Relaxed crystal structures

Zr2TiZn (Fm-3m), relaxed in PBE:
{"group": "Fm-3m", "cell": {"a": 6.78}, "sites": [["Zr", "8c", 0.25, 0.25, 0.25], ["Ti", "4b", 0.5, 0.5, 0.5], ["Zn", "4a", 0, 0, 0]]}

Zr2TiPb (Fm-3m), relaxed in PBE:
{"group": "Fm-3m", "cell": {"a": 7.052}, "sites": [["Zr", "8c", 0.25, 0.25, 0.25], ["Ti", "4b", 0.5, 0.5, 0.5], ["Pb", "4a", 0, 0, 0]]}

Zr3Pb (Pm-3n), relaxed in PBE:
{"group": "Pm-3n", "cell": {"a": 5.692}, "sites": [["Zr", "6c", 0.25, 0, 0.5], ["Pb", "2a", 0, 0, 0]]}

Zr6VPb (Pm-3), relaxed in PBE:
{"group": "Pm-3", "cell": {"a": 5.611}, "sites": [["Zr", "6f", 0.2426, 0, 0.5], ["V", "1a", 0, 0, 0], ["Pb", "1b", 0.5, 0.5, 0.5]]}

Zr2TiPb (P42/mmc), relaxed in PBE:
{"group": "P4_2/mmc", "cell": {"a": 5.575, "c": 5.585}, "sites": [["Zr", "4k", 0.2473, 0.5, 0.5], ["Ti", "2e", 0, 0, 0.25], ["Pb", "2c", 0, 0.5, 0]]}

Zr5VSb3 (P63/mcm), relaxed in PBE:
{"group": "P6_3/mcm", "cell": {"a": 8.703, "c": 5.813}, "sites": [["Zr", "4d", "1/3", "2/3", 0], ["Zr", "6g", 0.2693, 0, 0.25], ["Sb", "6g", 0.6177, 0, 0.25], ["V", "2b", 0, 0, 0]]}

Zr4VSb3 (Cmcm), relaxed in PBE:
{"group": "Cmcm", "cell": {"a": 14.173, "b": 8.582, "c": 5.765}, "sites": [["Zr", "8e", 0.3292, 0, 0], ["Zr", "8g", 0.1218, 0.8754, 0.25], ["V", "4c", 0, 0.2751, 0.25], ["Sb", "4c", 0, 0.6079, 0.25], ["Sb", "8g", 0.313, 0.696, 0.25]]}

Zr4TiPb3 (Cmcm), relaxed in PBE:
{"group": "Cmcm", "cell": {"a": 14.519, "b": 8.781, "c": 5.846}, "sites": [["Zr", "8e", 0.3301, 0, 0], ["Zr", "8g", 0.119, 0.8817, 0.25], ["Ti", "4c", 0, 0.269, 0.25], ["Pb", "4c", 0, 0.6101, 0.25], ["Pb", "8g", 0.3094, 0.6977, 0.25]]}

Zr4TiBi3 (Cmcm), relaxed in PBE:
{"group": "Cmcm", "cell": {"a": 14.34, "b": 8.97, "c": 5.833}, "sites": [["Zr", "8e", 0.3281, 0, 0], ["Zr", "8g", 0.1145, 0.8849, 0.25], ["Ti", "4c", 0, 0.2804, 0.25], ["Bi", "4c", 0, 0.6114, 0.25], ["Bi", "8g", 0.3114, 0.6972, 0.25]]}
